Relaxed crystal structures

Ba2SnP4 (I-42d), relaxed in r2SCAN:
{"group": "I-42d", "cell": {"a": 10.406, "c": 7.569}, "sites": [["Ba", "8d", 0.3688, 0.25, 0.125], ["Sn", "4a", 0, 0, 0], ["P", "16e", 0.069, 0.1665, 0.2158]]}

Ca2SiP4 (I-42d), relaxed in r2SCAN:
{"group": "I-42d", "cell": {"a": 9.722, "c": 6.597}, "sites": [["Ca", "8d", 0.345, 0.25, 0.125], ["Si", "4a", 0, 0, 0], ["P", "16e", 0.0497, 0.1609, 0.2271]]}

MoSi2P4 (P63/mmc), relaxed in r2SCAN:
{"group": "P6_3/mmc", "cell": {"a": 3.451, "c": 25.984}, "sites": [["Mo", "2c", "1/3", "2/3", 0.25], ["Si", "4f", "1/3", "2/3", 0.6087], ["P", "4f", "1/3", "2/3", 0.6953], ["P", "4f", "1/3", "2/3", 0.0696]]}

La2BeP4 (I-42d), relaxed in r2SCAN:
{"group": "I-42d", "cell": {"a": 9.447, "c": 6.787}, "sites": [["La", "8d", 0.3794, 0.25, 0.125], ["Be", "4a", 0, 0, 0], ["P", "16e", 0.0736, 0.151, 0.2108]]}

Sr2GeP4 (P-4c2), relaxed in r2SCAN:
{"group": "P-4c2", "cell": {"a": 6.582, "c": 8.409}, "sites": [["Sr", "4f", 0.2909, 0.2909, 0.75], ["Ge", "2c", 0, 0, 0], ["P", "8j", 0.2733, 0.1496, 0.139]]}

Sr2GeP4 (Fdd2), relaxed in r2SCAN:
{"group": "Fdd2", "cell": {"a": 13.937, "b": 16.74, "c": 5.94}, "sites": [["Sr", "16b", 0.0093, 0.1716, 0.5], ["Ge", "8a", 0, 0, 0.9169], ["P", "16b", 0.418, 0.0015, 0.0188], ["P", "16b", 0.3439, 0.086, 0.2537]]}
